Relaxed point defects in NaLi2Ga4SbTe6 (P1)

Each is one defect in a periodic cell, named by the atoms that it adds and removes. Nearby atoms may have rearranged, and its site needn't be the most stable one. Unless it was free, the lattice is the bulk crystal's, which may come from another functional.

Te in place of one Na atom (Ga16Li8Na3Sb4Te25, charge -1), relaxed in r2SCAN:
56
Lattice="0.031 9.0148 -7.3416 -8.9588 7.537 0.0307 3.9762 4.712 14.8064" pbc="T T T"
Te -5.19 14.633 -4.473
Te -2.585 11.236 -3.539
Ga -0.159 10.374 -3.056
Te -0.382 7.884 -2.253
Li -6.687 14.78 -2.113
Li -5.163 6.989 -1.992
Te -6.749 11.987 -1.337
Na -2.637 3.565 -0.976
Na -3.853 11.389 -0.775
Te -5.95 17.142 -0.674
Te -4.366 14.82 -0.28
Te -3.79 8.441 -0.052
Ga -8.879 7.719 0.223
Ga -1.233 7.827 0.269
Te -1.227 5.273 1.001
Ga -7.752 11.783 1.117
Te -2.082 12.763 1.227
Ga 0.24 11.694 1.27
Ga -6.218 15.761 1.702
Sb -7.629 9.217 2.05
Sb 0.171 9.16 2.091
Ga -5.082 8.19 2.229
Te -6.293 13.222 2.754
Te 1.619 13.249 2.924
Li -2.576 4.967 3.366
Li -3.775 12.198 3.393
Te -4.834 17.226 3.467
Te -3.848 9.438 4.211
Ga -2.461 16.395 4.213
Ga -1.29 8.838 4.329
Te -0.879 6.323 5.109
Li 1.689 5.472 5.247
Te -2.494 13.966 5.169
Li 0.103 13.075 5.253
Te -0.066 10.456 6.04
Te 1.055 2.89 6.087
Na 2.825 9.748 6.118
Te -6.072 14.486 7.21
Te 1.518 14.422 7.26
Ga -1.9 6.191 7.524
Ga -3.553 13.805 7.61
Te -3.669 11.225 8.016
Ga -1.226 10.384 8.41
Te -4.92 18.895 8.372
Ga -2.493 17.892 8.518
Ga 1.55 6.756 9.434
Sb -0.942 7.818 9.35
Sb -2.345 15.332 9.421
Ga 0.176 14.363 9.532
Te -0.012 11.83 10.289
Li -4.755 10.983 10.489
Li 2.559 10.976 10.584
Te 2.749 8.293 11.194
Ga -3.774 15.022 11.736
Te -3.781 12.552 12.612
Te -1.508 9.033 13.402

Te in place of one Na atom (Ga16Li8Na3Sb4Te25, charge +2, atomic moments summing to 0.6 μB), relaxed in r2SCAN:
56
Lattice="0.031 9.0148 -7.3416 -8.9588 7.537 0.0307 3.9762 4.712 14.8064" pbc="T T T"
Te -5.056 14.586 -4.485
Li -1.327 6.268 -4.122
Te -2.461 11.125 -3.648
Ga -0.062 10.242 -3.158
Te -0.071 7.82 -2.204
Li -6.503 14.433 -2.182
Te -6.64 11.864 -1.339
Na -2.569 3.548 -1
Na -3.806 11.117 -1.008
Te -3.68 8.279 -0.19
Te -4.838 15.495 -0.11
Ga -8.854 7.679 0.17
Ga -1.142 7.707 0.212
Te -1.123 5.21 0.996
Te -2.328 12.785 0.967
Ga -7.669 11.746 1.08
Ga 0.085 11.79 1.289
Ga -5.088 8.048 2.002
Sb -7.558 9.178 1.976
Sb 0.178 9.191 1.999
Ga -6.267 15.723 2.2
Te -6.294 13.174 2.849
Te 1.425 13.276 2.952
Li -2.511 4.823 3.266
Li -3.716 12.435 3.302
Te -3.583 9.597 3.685
Te -4.908 17.282 3.779
Ga -1.079 8.802 4.37
Ga -2.484 16.44 4.358
Te -1.202 6.334 5.175
Te -2.515 13.972 5.187
Li 1.416 5.504 5.254
Li 0.046 13.106 5.313
Te -5.299 9.123 6.025
Te 0.948 2.877 6.086
Te -0.123 10.496 6.081
Na 2.73 9.737 6.436
Te -6.173 14.391 7.192
Te 1.564 14.398 7.185
Ga -2.159 6.302 7.627
Ga -3.625 13.864 7.582
Te -3.649 11.296 8.298
Ga -1.195 10.33 8.486
Ga -2.457 17.867 8.538
Te -4.847 18.922 8.485
Ga 1.501 6.771 9.443
Sb -1.024 7.808 9.439
Ga 0.218 14.297 9.429
Sb -2.314 15.302 9.409
Te 0.06 11.8 10.273
Li -5.004 10.972 10.651
Te 2.781 8.277 11.159
Ga -3.757 14.959 11.698
Te -3.762 12.502 12.574
Li -1.196 11.639 12.717
Te -1.437 9.032 13.464

Te in place of one Li atom (Ga16Li7Na4Sb4Te25, charge +1), relaxed in r2SCAN:
56
Lattice="0.031 9.0148 -7.3416 -8.9588 7.537 0.0307 3.9762 4.712 14.8064" pbc="T T T"
Ga -6.4 13.207 -6.314
Te -5.031 14.608 -4.545
Li -1.126 6.268 -4.129
Te -2.458 11.055 -3.617
Ga -0.033 10.217 -3.228
Te 0.088 7.827 -2.207
Li -6.26 14.532 -2.053
Te -6.548 11.884 -1.421
Na -2.534 3.578 -1.058
Na -3.742 11.088 -0.924
Te -3.668 8.213 -0.256
Te -5.041 16.05 -0.058
Ga -8.86 7.684 0.136
Ga -1.11 7.759 0.151
Te -1.022 5.235 0.884
Ga -7.583 11.717 0.97
Te -2.401 12.863 1.027
Ga -0.005 11.864 1.307
Sb -7.528 9.164 1.915
Ga -5.013 8.107 2.007
Sb 0.104 9.222 2.025
Ga -6.298 15.828 2.206
Te -6.147 13.167 2.706
Te 1.428 13.182 3.03
Li -2.466 4.661 3.059
Li -3.603 12.424 3.404
Te -3.827 9.737 3.741
Te -4.936 17.188 3.981
Ga -1.384 8.965 4.298
Ga -2.457 16.367 4.381
Te 0.489 5.165 4.609
Te -2.049 6.508 5.141
Te -2.437 13.918 5.306
Li 0.093 12.934 5.425
Te 0.964 2.775 6.07
Te -0.057 10.302 6.112
Na -5.019 10 6.467
Na 2.723 9.321 6.637
Te -6.098 13.969 7.222
Te 1.564 14.435 7.175
Ga -3.549 13.826 7.722
Ga -2.517 6.422 7.767
Te -4.848 18.893 8.366
Te -3.442 11.31 8.538
Ga -1.064 10.288 8.575
Ga 1.538 6.643 9.442
Ga 0.242 14.262 9.433
Sb -2.248 15.36 9.405
Sb -0.996 7.738 9.455
Te 0.284 11.771 10.288
Li -4.972 10.858 10.722
Te 2.81 8.257 11.087
Ga -3.712 14.972 11.651
Li -1.19 11.622 12.607
Te -3.759 12.519 12.557
Te -1.405 9.033 13.419

Te in place of one Li atom (Ga16Li7Na4Sb4Te25, charge +3), loosely relaxed in r2SCAN:
56
Lattice="0.031 9.0148 -7.3416 -8.9588 7.537 0.0307 3.9762 4.712 14.8064" pbc="T T T"
Ga -6.288 13.134 -6.201
Te -4.976 14.61 -4.449
Li -1.161 6.278 -4.082
Te -2.405 11.018 -3.665
Ga 0.026 10.299 -3.018
Te 0.075 7.832 -2.188
Li -6.358 14.402 -2.091
Te -6.639 11.811 -1.279
Na -3.748 11.095 -1.005
Te -3.715 8.214 -0.279
Te -4.866 15.896 -0.284
Ga -1.185 7.639 0.112
Ga -8.767 7.616 0.291
Te -1.24 5.104 0.838
Ga -0.052 11.713 1.019
Ga -7.839 11.599 1.075
Te -2.467 12.76 1.104
Sb 0.067 9.16 1.892
Ga -6.311 15.743 1.882
Ga -4.997 8.08 1.997
Sb -7.517 9.117 2.057
Te 1.39 13.005 2.891
Te -6.4 13.232 2.851
Li -2.426 4.683 3.193
Li -3.843 12.367 3.405
Te -3.83 9.656 3.775
Te -5.089 16.974 3.976
Ga -1.42 8.888 4.183
Ga -2.541 16.318 4.48
Te 1.556 7.439 5.029
Te -1.243 6.401 5.155
Li -0.063 12.933 5.314
Te -2.616 13.852 5.309
Na 2.695 11.55 5.853
Te 0.826 3.167 5.959
Te -0.018 10.129 6.113
Na -5.367 9.761 6.362
Te 1.62 14.253 7.162
Ga -2.414 6.221 7.642
Te 2.896 7.446 7.831
Ga -3.519 13.813 7.776
Te -3.57 11.22 8.259
Te -4.751 18.795 8.449
Ga -1.134 10.262 8.573
Sb -1.227 7.707 9.485
Ga 0.332 14.172 9.456
Sb -2.144 15.268 9.484
Ga 1.167 6.505 9.658
Te 0.206 11.678 10.305
Li -4.904 10.841 10.533
Te 2.996 8.136 10.835
Ga -3.558 14.807 11.755
Te -3.771 12.359 12.615
Li -1.191 11.504 12.686
Te -1.374 8.909 13.486
Na 1.488 8.08 13.552

Te in place of one Li atom (Ga16Li7Na4Sb4Te25, charge -1), relaxed in r2SCAN:
56
Lattice="0.031 9.0148 -7.3416 -8.9588 7.537 0.0307 3.9762 4.712 14.8064" pbc="T T T"
Te -5.041 14.466 -4.543
Li -1.213 6.26 -4.12
Te -2.426 11.117 -3.599
Ga 0.013 10.298 -3.061
Te 0.011 7.821 -2.206
Li -5.174 6.968 -2.09
Li -6.34 14.519 -2.081
Te -6.598 11.896 -1.339
Na -3.693 11.293 -0.845
Te -3.664 8.364 -0.238
Te -4.832 15.968 -0.235
Ga -1.128 7.728 0.197
Ga -8.804 7.757 0.301
Te -1.265 5.178 0.844
Ga -7.771 11.787 1.029
Ga -0.165 11.828 1.243
Te -2.527 12.905 1.347
Ga -5.016 7.955 1.971
Sb 0.174 9.238 2.002
Ga -6.184 15.918 1.997
Sb -7.432 9.268 2.078
Te -6.777 13.472 2.818
Te 1.376 13.234 2.92
Li -2.405 4.863 3.297
Te -4.939 11.3 3.637
Te -4.911 17.358 3.796
Te -3.64 8.757 4.075
Ga -1.009 8.694 4.341
Ga -2.474 16.468 4.345
Te -2.658 13.994 5.097
Te -1.007 6.247 5.293
Li -0.087 13.13 5.269
Li 1.608 5.255 5.358
Te -0.14 10.495 6.052
Te 0.922 2.805 6.202
Na 2.703 9.702 6.421
Na -5.13 9.937 6.434
Te 1.546 14.282 7.236
Te -6.131 14.365 7.226
Ga -2.329 6.264 7.593
Ga -3.546 13.866 7.563
Te -3.527 11.369 8.426
Te -4.809 18.895 8.437
Ga -1.124 10.335 8.519
Ga -2.436 17.802 8.522
Ga 1.453 6.732 9.436
Sb -1.059 7.785 9.381
Sb -2.296 15.276 9.413
Ga 0.237 14.282 9.504
Te 0.184 11.77 10.333
Li -5.008 11.046 10.666
Te 2.78 8.262 11.15
Ga -3.735 14.98 11.705
Te -3.786 12.538 12.629
Te -1.419 9.067 13.452
Na 1.349 8.083 13.738

Te in place of one Li atom (Ga16Li7Na4Sb4Te25, charge -3), loosely relaxed in r2SCAN:
56
Lattice="0.031 9.0148 -7.3416 -8.9588 7.537 0.0307 3.9762 4.712 14.8064" pbc="T T T"
Ga -6.343 13.18 -6.244
Te -4.994 14.594 -4.478
Li -1.158 6.32 -4.147
Te -2.423 11.067 -3.621
Ga 0.096 10.369 -3.125
Te 0.058 7.915 -2.208
Li -6.296 14.528 -2
Te -6.627 11.86 -1.412
Na -2.325 3.545 -0.925
Na -3.795 11.14 -0.918
Te -3.639 8.231 -0.199
Ga -8.844 7.532 0.157
Te -5.185 15.742 0.219
Ga -1 7.922 0.273
Ga -2.634 15.233 0.577
Ga 0.055 11.976 0.714
Te -0.933 5.315 0.982
Ga -7.523 11.643 1.09
Te -2.381 12.725 1.121
Sb -7.548 9.048 1.886
Sb 0.202 9.635 1.855
Ga -4.982 8.147 2.069
Ga -6.428 15.371 2.572
Te -5.818 12.588 2.716
Te 1.362 13.214 2.799
Li -2.315 4.781 3.287
Li -3.324 12.147 3.498
Te -3.782 9.583 3.89
Te -4.818 17.326 3.876
Ga -1.17 8.949 4.146
Te 0.604 7.059 4.18
Ga -2.441 16.534 4.433
Li 0.091 13.116 5.25
Te -2.461 14.044 5.272
Te -2.214 6.437 5.451
Te 0.996 3.325 5.645
Te -0.247 10.582 6.098
Na 2.474 9.408 6.25
Na -5.356 9.563 6.517
Te -6.125 14.161 7.183
Te 1.575 14.361 7.203
Ga -3.597 13.825 7.669
Te -4.858 18.702 8.279
Te -3.617 11.281 8.368
Ga -1.206 10.284 8.516
Ga 1.477 6.7 9.401
Sb -1.077 7.733 9.436
Sb -2.257 15.295 9.409
Ga 0.254 14.254 9.49
Te 0.169 11.735 10.303
Li -5.059 10.953 10.628
Te 2.79 8.26 11.109
Ga -3.729 14.95 11.667
Te -3.779 12.463 12.523
Li -1.177 11.617 12.726
Te -1.224 9.019 13.543

Te in place of one Li atom (Ga16Li7Na4Sb4Te25, charge +2, atomic moments summing to 0.6 μB), loosely relaxed in r2SCAN:
56
Lattice="0.031 9.0148 -7.3416 -8.9588 7.537 0.0307 3.9762 4.712 14.8064" pbc="T T T"
Ga -6.329 13.097 -6.201
Te -4.975 14.572 -4.475
Li -1.225 6.232 -4.063
Te -2.417 11.031 -3.656
Ga 0.026 10.287 -3.043
Te 0.049 7.817 -2.198
Li -6.365 14.392 -2.109
Te -6.643 11.766 -1.379
Na -3.769 11.091 -0.988
Te -3.702 8.2 -0.279
Te -4.83 15.896 -0.329
Ga -1.161 7.66 0.141
Ga -8.78 7.599 0.297
Te -1.178 5.141 0.914
Ga -7.766 11.608 0.994
Ga 0.012 11.725 1.028
Te -2.411 12.752 1.069
Ga -6.297 15.657 1.818
Sb 0.128 9.163 1.922
Ga -4.996 8.049 1.993
Sb -7.512 9.121 2.026
Te -6.319 13.128 2.656
Te 1.378 13.115 2.876
Li -2.387 4.729 3.269
Li -3.815 12.275 3.324
Te -3.726 9.569 3.747
Te -5.065 16.943 3.905
Ga -1.299 8.844 4.265
Ga -2.513 16.318 4.416
Te 1.842 7.377 5.126
Te -1.079 6.381 5.23
Te -2.648 13.851 5.233
Li -0.087 13.016 5.282
Te 0.885 3.114 5.947
Na 2.656 11.446 5.884
Te -0.159 10.372 6.103
Na -5.288 9.76 6.296
Te 1.595 14.208 7.213
Ga -2.372 6.223 7.622
Te 2.906 7.517 7.732
Ga -3.565 13.834 7.691
Te -3.674 11.272 8.297
Ga -1.217 10.335 8.526
Te -4.783 18.788 8.483
Sb -1.209 7.758 9.437
Ga 0.274 14.173 9.494
Sb -2.228 15.238 9.464
Ga 1.239 6.656 9.678
Te 0.137 11.677 10.321
Li -4.983 10.887 10.565
Te 2.799 8.168 11.192
Ga -3.716 14.805 11.712
Te -3.806 12.345 12.615
Li -1.216 11.506 12.707
Te -1.419 8.9 13.481
Na 1.398 8.063 13.844

Te in place of one Li atom (Ga16Li7Na4Sb4Te25, charge -2, atomic moments summing to 0.6 μB), loosely relaxed in r2SCAN:
56
Lattice="0.031 9.0148 -7.3416 -8.9588 7.537 0.0307 3.9762 4.712 14.8064" pbc="T T T"
Ga -6.289 13.189 -6.318
Li -1.163 6.35 -4.109
Te -2.34 11.084 -3.798
Ga 0.126 10.378 -3.167
Te 0.156 7.931 -2.249
Li -5.047 7.017 -2.073
Li -6.152 14.564 -2.111
Te -6.435 11.893 -1.442
Na -2.451 3.472 -1.105
Na -3.461 11.56 -1.08
Te -3.561 8.493 -0.251
Ga -8.758 7.637 0.118
Ga -1.004 7.859 0.164
Te -5.239 15.564 0.347
Te -0.914 5.251 0.695
Ga -2.663 15.072 0.776
Ga 0.082 11.905 0.924
Ga -7.453 11.727 1.006
Te -2.378 12.585 1.464
Sb -7.463 9.148 1.864
Sb 0.214 9.438 1.895
Ga -4.917 8.176 1.999
Te -4.883 5.597 2.697
Ga -6.574 15.384 2.695
Te 1.465 13.232 2.817
Te -6.125 12.708 2.993
Li -2.069 4.833 3.099
Li -3.626 12.13 3.745
Te -3.811 9.453 4.036
Te -4.956 17.283 3.95
Ga -1.213 9.084 4.096
Ga -2.509 16.527 4.368
Te -0.214 6.743 4.492
Li 0.095 13.127 5.198
Te -2.455 14.063 5.274
Te -2.717 5.957 5.573
Te 0.947 3.22 5.823
Te -0.148 10.576 6.035
Na 2.61 9.58 6.55
Na -5.415 9.377 6.669
Te -6.176 14.202 7.089
Te 1.64 14.331 7.108
Ga -3.644 13.873 7.637
Te -3.616 11.287 8.268
Ga -1.205 10.296 8.432
Te -4.757 18.858 8.406
Ga 1.508 6.716 9.36
Sb -1.082 7.74 9.397
Ga 0.292 14.24 9.374
Sb -2.226 15.311 9.358
Te 0.166 11.737 10.232
Li -4.955 10.931 10.603
Te 2.875 8.286 11.034
Ga -3.635 14.998 11.658
Te -3.691 12.509 12.496
Te -1.3 9.08 13.424

Te in place of one Ga atom (Ga15Li8Na4Sb4Te25, charge +3), loosely relaxed in r2SCAN:
56
Lattice="0.031 9.0148 -7.3416 -8.9588 7.537 0.0307 3.9762 4.712 14.8064" pbc="T T T"
Ga -6.287 13.235 -6.233
Ga -3.582 9.565 -5.282
Te -5.07 14.631 -4.398
Li -1.226 6.409 -3.649
Te -2.36 11.103 -3.58
Ga 0.02 10.247 -2.906
Te 0.147 7.843 -1.962
Li -6.303 14.29 -1.946
Te -6.65 11.598 -1.373
Na -3.764 11.051 -0.963
Te -3.695 8.209 -0.158
Te -4.966 15.928 -0.176
Te -8.654 7.506 0.158
Ga -1.149 7.696 0.338
Te -1.228 5.111 0.871
Ga -7.783 11.67 1.025
Te -2.474 12.791 1.021
Ga -0.074 11.779 1.121
Ga -4.945 8.109 2.128
Sb 0.118 9.222 2.098
Ga -6.324 15.648 2.061
Sb -7.486 9.179 2.176
Te -6.381 13.086 2.748
Te 1.263 13.285 2.863
Li -2.488 4.821 3.25
Li -3.786 12.395 3.334
Te -3.798 9.688 3.882
Te -4.998 17.042 3.888
Ga -1.367 8.831 4.35
Ga -2.506 16.406 4.379
Li 1.197 5.433 5.077
Te -1.335 6.384 5.215
Te -2.402 13.926 5.22
Li 0.165 13.012 5.339
Te 1.07 2.928 6.094
Te -0.384 10.509 6.164
Na 2.461 9.64 6.458
Na -5.005 9.877 6.679
Te -6.147 14.229 7.02
Te 1.67 14.49 7.179
Ga -3.579 14.074 7.548
Ga -2.481 6.288 7.6
Ga -1.048 10.276 8.68
Te -3.412 11.617 8.837
Te -4.938 18.473 8.805
Ga 1.425 6.707 9.223
Sb -2.07 15.405 9.266
Sb -1.104 7.718 9.413
Te 0.322 11.786 10.341
Li -5.454 10.491 10.352
Te 2.998 8.41 10.645
Ga -3.595 14.991 11.389
Te -3.73 12.336 11.588
Li -1.19 11.742 12.63
Na 1.449 8.417 13.37
Te -1.515 9.134 13.431

Te in place of one Ga atom (Ga15Li8Na4Sb4Te25, charge +1), relaxed in r2SCAN:
56
Lattice="0.031 9.0148 -7.3416 -8.9588 7.537 0.0307 3.9762 4.712 14.8064" pbc="T T T"
Te -5.007 14.594 -4.647
Li -1.239 6.309 -4.126
Te -3.002 11.109 -3.384
Te -0.131 10.351 -2.993
Li -6.02 14.59 -2.159
Te 0.247 7.557 -2.095
Te -6.913 12.088 -1.462
Na -2.544 3.678 -1.039
Na -4.218 11.09 -0.588
Te -3.515 8.193 -0.377
Te -4.839 15.808 -0.107
Ga -8.863 7.729 0.166
Ga -1.024 7.635 0.26
Te -2.247 12.737 0.902
Te -1.121 5.148 1.11
Ga -7.642 11.778 1.069
Ga 0.145 11.767 1.251
Sb -7.347 9.19 1.804
Ga -4.845 8.057 1.878
Sb 0.251 9.172 2.005
Ga -6.196 15.694 2.136
Te -6.239 13.145 2.84
Te 1.387 13.2 3.07
Li -3.638 12.383 3.188
Li -2.555 4.721 3.344
Te -3.651 9.658 3.602
Te -4.978 17.205 3.902
Ga -1.241 8.852 4.265
Ga -2.536 16.37 4.336
Li 1.209 5.539 5.096
Te -1.348 6.389 5.14
Te -2.553 13.895 5.202
Li 0.031 13.07 5.467
Te -0.153 10.418 6.083
Te 1.292 3.029 6.199
Na -4.82 9.596 6.307
Na 2.64 9.502 6.567
Te 2.675 6.59 7.175
Te 1.552 14.533 7.276
Ga -2.317 6.27 7.598
Ga -3.691 13.757 7.587
Te -3.616 11.263 8.434
Te -4.87 18.939 8.396
Ga -1.191 10.282 8.512
Ga -2.476 17.887 8.452
Sb -2.413 15.316 9.321
Sb -1.091 7.722 9.413
Ga 1.393 6.649 9.477
Ga 0.096 14.292 9.458
Te 0.143 11.776 10.248
Li -5.001 10.915 10.736
Te 2.711 8.274 11.061
Ga -3.827 14.989 11.611
Li -1.211 11.598 12.63
Te -3.762 12.568 12.574
Te -1.451 8.998 13.392

Te in place of one Ga atom (Ga15Li8Na4Sb4Te25, charge +2, atomic moments summing to 0.6 μB), loosely relaxed in r2SCAN:
56
Lattice="0.031 9.0148 -7.3416 -8.9588 7.537 0.0307 3.9762 4.712 14.8064" pbc="T T T"
Te -5.06 14.619 -4.654
Li -1.142 6.314 -4.156
Te -2.804 11.096 -3.464
Te -0.05 10.316 -2.97
Te 0.341 7.452 -2.054
Li -5.884 14.605 -2.107
Te -7.065 12.164 -1.464
Na -2.466 3.702 -1.146
Na -4.244 11.174 -0.723
Te -3.544 8.259 -0.366
Te -4.843 15.967 -0.095
Ga 0.015 0.139 0.124
Ga -1.048 7.638 0.266
Te -2.28 12.766 0.857
Te -1.215 5.165 1.131
Ga -7.739 11.811 1.118
Ga 0.126 11.81 1.209
Sb -7.416 9.183 1.762
Ga -4.846 8.099 1.913
Sb 0.218 9.214 1.982
Ga -6.219 15.758 2.12
Te -6.24 13.186 2.776
Li -3.651 12.405 3.148
Te 1.361 13.107 3.136
Li -2.614 4.776 3.377
Te -3.706 9.716 3.642
Te -5 17.155 3.986
Ga -1.283 8.917 4.266
Ga -2.542 16.331 4.364
Li 1.122 5.771 4.922
Te -1.436 6.455 5.129
Te -2.557 13.839 5.218
Li 0.011 12.994 5.514
Te -0.076 10.357 6.12
Te 1.269 3.286 6.153
Na -4.861 9.789 6.373
Na 2.639 9.186 6.641
Te -6.297 13.742 7.244
Te 1.524 14.558 7.214
Ga -2.353 6.313 7.603
Ga -3.615 13.655 7.628
Te -4.903 18.873 8.295
Ga -2.473 17.902 8.414
Ga -1.092 10.238 8.557
Te -3.513 11.213 8.577
Sb -2.379 15.329 9.329
Sb -1.089 7.678 9.444
Ga 0.139 14.259 9.423
Ga 1.341 6.517 9.515
Te 0.238 11.771 10.268
Te 2.717 8.251 10.912
Li -4.98 10.881 10.859
Ga -3.85 14.992 11.574
Li -1.152 11.577 12.633
Te -3.69 12.623 12.647
Te -1.411 8.969 13.38

Sb in place of one Na atom (Ga16Li8Na3Sb5Te24, charge +2), loosely relaxed in r2SCAN:
56
Lattice="0.031 9.0148 -7.3416 -8.9588 7.537 0.0307 3.9762 4.712 14.8064" pbc="T T T"
Te -5.062 14.569 -4.476
Li -1.275 6.249 -4.127
Te -2.442 11.096 -3.629
Ga -0.038 10.192 -3.179
Te -0.055 7.786 -2.196
Li -6.465 14.44 -2.142
Te -6.628 11.862 -1.339
Na -2.556 3.519 -1.001
Na -3.806 11.084 -0.992
Te -3.686 8.254 -0.157
Te -4.879 15.705 -0.157
Ga -8.855 7.664 0.162
Ga -1.14 7.695 0.215
Te -2.308 12.771 0.944
Te -1.119 5.193 0.991
Ga -7.66 11.745 1.077
Ga 0.103 11.78 1.222
Ga -5.112 8.031 2.027
Sb -7.566 9.165 1.958
Sb 0.158 9.199 1.997
Ga -6.283 15.737 2.178
Te -6.281 13.189 2.828
Te 1.438 13.227 2.937
Li -2.517 4.791 3.252
Li -3.709 12.423 3.262
Te -3.675 9.623 3.743
Te -4.918 17.257 3.803
Ga -1.157 8.819 4.35
Ga -2.486 16.418 4.354
Li 1.358 5.487 5.214
Te -1.254 6.344 5.153
Te -2.513 13.943 5.184
Li 0.058 13.079 5.309
Te 1.025 2.835 6.018
Te -0.125 10.471 6.076
Sb -5.025 9.56 6.401
Na 2.718 9.675 6.456
Te -6.176 14.32 7.187
Te 1.562 14.375 7.186
Ga -2.226 6.296 7.598
Ga -3.612 13.907 7.581
Te -3.538 11.341 8.428
Ga -1.093 10.284 8.519
Ga -2.443 17.862 8.532
Te -4.836 18.901 8.458
Sb -1.022 7.751 9.428
Ga 0.239 14.276 9.441
Sb -2.294 15.303 9.419
Ga 1.508 6.723 9.451
Te 0.127 11.778 10.298
Li -4.999 10.942 10.712
Te 2.782 8.258 11.151
Ga -3.752 14.955 11.7
Te -3.75 12.499 12.58
Li -1.19 11.616 12.72
Te -1.422 9.006 13.455

Sb in place of one Na atom (Ga16Li8Na3Sb5Te24, charge -2), loosely relaxed in r2SCAN:
56
Lattice="0.031 9.0148 -7.3416 -8.9588 7.537 0.0307 3.9762 4.712 14.8064" pbc="T T T"
Ga -6.345 13.264 -6.303
Te -5.047 14.749 -4.594
Li -1.118 6.35 -4.098
Te -2.612 11.179 -3.793
Ga -0.005 10.847 -2.852
Te -0.041 8.092 -2.307
Li -6.538 14.552 -2.275
Te -6.689 11.91 -1.468
Na -3.819 11.194 -1.092
Na -2.538 3.486 -0.994
Te -3.649 8.307 -0.34
Te -4.979 15.458 -0.1
Ga -1.074 7.784 0.062
Ga -8.834 7.755 0.155
Te -1.086 5.27 0.895
Te -2.058 12.59 0.88
Ga -7.663 11.678 1.001
Ga 0.442 11.691 1.15
Ga -5.052 8.258 1.884
Sb 0.148 9.134 2.025
Sb -7.603 9.195 1.977
Ga -6.333 15.513 2.218
Te -6.305 12.975 2.895
Te 1.435 13.266 3.021
Li -2.566 4.836 3.132
Li -3.646 12.172 3.136
Te -3.935 9.509 3.895
Te -5.111 17.036 4.03
Ga -1.457 8.734 4.236
Ga -2.577 16.432 4.28
Te -2.595 13.936 5.072
Te -1.274 6.237 5.15
Li 1.347 5.044 5.33
Li -0.034 13.042 5.309
Te -0.385 10.435 5.985
Te -6.892 10.077 6.442
Na 2.423 9.822 6.619
Te 2.564 6.871 7.068
Te 1.522 14.32 7.146
Ga -3.788 14.127 7.413
Ga -2.378 6.115 7.547
Sb -4.415 9.389 7.741
Te -4.789 18.941 8.388
Ga -1.196 10.392 8.479
Te -3.358 11.911 8.79
Sb -1.214 7.772 9.312
Sb -2.376 15.41 9.267
Ga 1.361 6.736 9.426
Ga 0.145 14.293 9.404
Te 0.259 11.771 10.265
Li -5.09 10.607 10.444
Te 2.719 8.294 11.085
Ga -3.789 14.947 11.585
Te -3.861 12.472 12.502
Li -1.22 11.65 12.616
Te -1.412 9.001 13.364

Sb in place of one Na atom (Ga16Li8Na3Sb5Te24, charge -4), loosely relaxed in r2SCAN:
56
Lattice="0.031 9.0148 -7.3416 -8.9588 7.537 0.0307 3.9762 4.712 14.8064" pbc="T T T"
Ga -6.355 13.29 -6.161
Te -2.503 11.208 -3.637
Ga -0.036 10.385 -3.132
Te -0.108 7.845 -2.383
Li -6.564 14.455 -2.358
Te -6.577 11.855 -1.355
Na -3.662 11.275 -0.837
Te -3.684 8.27 -0.535
Te -5.23 15.402 -0.245
Ga -1.197 7.727 0.019
Ga -8.859 7.73 0.201
Te -1.19 5.187 0.804
Ga -7.737 11.699 1.048
Ga 0.038 11.676 1.117
Te -2.219 12.917 1.158
Ga -4.786 8.469 1.991
Sb -0.023 9.108 1.971
Sb -7.556 9.191 1.964
Ga -6.47 15.569 2.012
Te -5.033 5.814 2.774
Te 1.56 12.969 2.908
Te -6.413 13.066 2.894
Li -2.48 4.941 3.221
Li -3.761 12.133 3.333
Te -4.978 17.06 3.689
Ga -2.487 16.301 4.244
Ga -1.399 8.799 4.318
Te -3.968 9.5 4.427
Li 0.066 13.117 5.219
Te -2.572 13.866 5.192
Li 1.23 5.271 5.285
Te -1.272 6.371 5.267
Te -0.14 10.499 5.89
Te 1.263 2.644 6.105
Na 2.695 9.791 6.363
Te 2.635 6.888 7.057
Te 1.547 14.446 7.163
Sb -4.008 9.171 7.475
Ga -3.746 14.139 7.516
Ga -2.335 6.861 7.842
Ga -1.373 10.104 8.226
Te -4.846 18.927 8.464
Te -3.408 11.889 8.719
Ga 1.483 6.465 9.411
Sb -2.269 15.413 9.373
Ga 0.227 14.252 9.469
Sb -0.605 8.018 9.869
Te 0.193 11.726 10.144
Li -4.882 10.742 10.616
Li 2.672 10.865 10.656
Te 2.926 8.115 11.046
Ga -3.624 14.898 11.68
Li -1.155 11.47 12.533
Te -3.744 12.427 12.605
Na 1.322 8.274 13.546
Te -1.563 8.941 13.5

Sb in place of one Na atom (Ga16Li8Na3Sb5Te24, charge +1, atomic moments summing to 0.5 μB), relaxed in r2SCAN:
56
Lattice="0.031 9.0148 -7.3416 -8.9588 7.537 0.0307 3.9762 4.712 14.8064" pbc="T T T"
Ga -6.403 13.168 -6.253
Te -5.038 14.609 -4.478
Li -1.35 6.265 -4.126
Te -2.456 11.118 -3.619
Ga -0.04 10.263 -3.116
Te -0.08 7.815 -2.211
Li -6.509 14.425 -2.195
Te -6.629 11.851 -1.318
Na -2.573 3.514 -0.976
Na -3.774 11.138 -0.947
Te -3.67 8.267 -0.195
Te -4.839 15.366 -0.123
Ga -8.841 7.681 0.197
Ga -1.125 7.714 0.22
Te -1.113 5.202 0.989
Ga -7.654 11.74 1.116
Te -2.309 12.761 1.067
Ga 0.098 11.761 1.289
Ga -5.035 8.092 2.038
Sb -7.538 9.172 2.002
Sb 0.225 9.162 2.009
Ga -6.223 15.666 2.165
Te -6.314 13.145 2.93
Te 1.47 13.274 2.929
Li -2.493 4.818 3.271
Li -3.725 12.419 3.362
Te -3.556 9.62 3.717
Te -4.881 17.291 3.712
Ga -2.466 16.453 4.335
Ga -1.085 8.791 4.353
Te -1.197 6.323 5.19
Te -2.496 14.003 5.207
Li 1.408 5.485 5.339
Li 0.068 13.099 5.293
Sb -5.304 9.027 6.049
Te 0.968 2.866 6.115
Te -0.094 10.48 6.067
Na 2.781 9.794 6.372
Te 1.563 14.37 7.223
Te -6.148 14.457 7.197
Ga -2.201 6.259 7.633
Ga -3.605 13.879 7.614
Te -3.678 11.288 8.144
Ga -1.237 10.351 8.451
Te -4.829 18.915 8.497
Ga 1.496 6.779 9.432
Sb -1.031 7.814 9.403
Sb -2.307 15.322 9.433
Ga 0.211 14.293 9.47
Te 0.045 11.783 10.27
Li -4.924 10.997 10.547
Te 2.771 8.274 11.18
Ga -3.759 14.96 11.72
Te -3.783 12.493 12.581
Li -1.207 11.646 12.719
Te -1.428 9.042 13.464
